Relaxed point defects in AlPdHf2SbPt (R3m)

Each is one defect in a periodic cell, named by the atoms that it adds and removes. Nearby atoms may have rearranged, and its site needn't be the most stable one. Unless it was free, the lattice is the bulk crystal's, which may come from another functional.

One Pt vacancy (Al11Hf22Pd11Pt10Sb11), relaxed in r2SCAN:
65
Lattice="8.8076 -7.6276 0 -17.6153 5.0851 7.2925 -2.2019 -8.8989 -7.2925" pbc="T T T"
Al -2.129 -8.94 -7.277
Hf 4.401 -15.252 -6.012
Hf 2.184 -11.448 -5.546
Pd 4.404 -12.739 -4.656
Pd -2.235 -8.877 -4.664
Pd -0.014 -12.714 -4.61
Pd 2.199 -8.9 -4.62
Sb -4.407 -10.141 -3.651
Sb -0.028 -10.158 -3.63
Sb 4.421 -10.175 -3.613
Sb -11.018 -6.388 -3.593
Sb -6.583 -6.369 -3.648
Sb -2.223 -6.366 -3.649
Hf -6.61 -8.901 -1.756
Hf -2.21 -8.891 -1.753
Hf 2.192 -8.904 -1.756
Hf -13.213 -5.073 -1.756
Hf -4.405 -5.081 -1.755
Hf -8.815 -5.09 -1.741
Hf 0.009 -5.081 -1.743
Hf -11.193 -9.004 -1.592
Hf 6.609 -8.688 -1.592
Pt -8.825 -10.163 -0.843
Pt -4.407 -10.169 -0.84
Pt -0.004 -10.169 -0.835
Pt -15.411 -6.379 -0.835
Pt -11.014 -6.375 -0.829
Pt -6.608 -6.359 -0.841
Pt -2.2 -6.348 -0.841
Pt 2.22 -6.349 -0.832
Pt -4.387 -2.529 -0.844
Pt -0.006 -2.53 -0.838
Al 4.33 -7.67 0.019
Al -8.821 -7.635 -0.033
Al -4.401 -7.628 -0.017
Al 0 -7.628 -0.014
Al -13.209 -7.541 0.023
Al -15.419 -3.817 -0.018
Al -11.012 -3.814 -0.011
Al -6.6 -3.813 -0.021
Al -2.202 -3.796 -0.04
Al 2.213 -3.822 -0.031
Hf -6.593 -6.362 1.734
Hf -2.199 -6.358 1.731
Hf -4.391 -2.553 1.741
Hf -0.015 -2.553 1.741
Hf -17.612 -2.522 1.741
Hf -13.211 -2.545 1.734
Hf -8.806 -2.544 1.739
Hf -10.993 -6.35 1.755
Hf 2.188 -6.348 1.752
Pd -4.382 0.015 2.634
Pd -8.795 -7.62 2.682
Pd -11.011 -3.803 2.691
Pd -6.597 -3.816 2.673
Pd -2.202 -3.82 2.675
Pd -13.196 -0.01 2.686
Pd -8.816 -0.01 2.69
Sb -8.822 -5.065 3.692
Sb -4.398 -5.119 3.691
Sb -15.384 -1.262 3.695
Sb -6.609 -1.256 3.68
Sb -11.008 -1.274 3.755
Hf -6.586 -3.822 5.535
Hf -13.023 -0.109 5.705
